Relaxed structures: PtS2 on GaS

In the stack, the two sheets are strained by up to about 3% to share a cell.

The stack (Ga14Pt7S28), relaxed in r2SCAN+rVV10:
49
Lattice="9.3933 0 0 -4.6967 8.1349 0 0 0 24.5146" pbc="T T F"
S 4.026 0.774 6.994
S 0.671 1.936 6.995
S 6.71 3.099 6.994
S 3.354 4.262 6.994
S 0 5.423 6.993
S -3.355 6.586 6.994
S 2.685 7.747 6.994
Ga 0 0 8.081
Ga 6.038 1.161 8.081
Ga 2.683 2.325 8.081
Ga -0.674 3.487 8.081
Ga 5.369 4.649 8.081
Ga 2.012 5.808 8.081
Ga -1.34 6.974 8.081
Ga 6.037 1.161 10.514
Ga 2.684 2.325 10.514
Ga -0.674 3.485 10.513
Ga 5.37 4.649 10.515
Ga 2.014 5.81 10.514
Ga -1.342 6.976 10.515
Ga -4.697 8.134 10.516
S 4.025 0.774 11.607
S 0.676 1.937 11.6
S 6.711 3.096 11.605
S 3.355 4.266 11.601
S -0.003 5.421 11.591
S -3.356 6.583 11.606
S 2.681 7.75 11.604
S 5.68 0.946 15.033
S -0.367 2.108 15.038
S 2.992 3.264 15.038
S 6.35 4.434 15.035
S 0.312 5.595 15.045
S 3.666 6.753 15.034
S -2.373 7.918 15.032
Pt 0.31 0.17 16.266
Pt 3.665 1.332 16.268
Pt 7.019 2.495 16.269
Pt 0.981 3.656 16.27
Pt 4.336 4.817 16.267
Pt -1.703 5.981 16.269
Pt 1.653 7.143 16.269
S 7.692 0.559 17.503
S 1.653 1.719 17.501
S 5.005 2.881 17.503
S -1.033 4.044 17.502
S 2.324 5.206 17.501
S 5.676 6.369 17.5
S -0.36 7.531 17.502
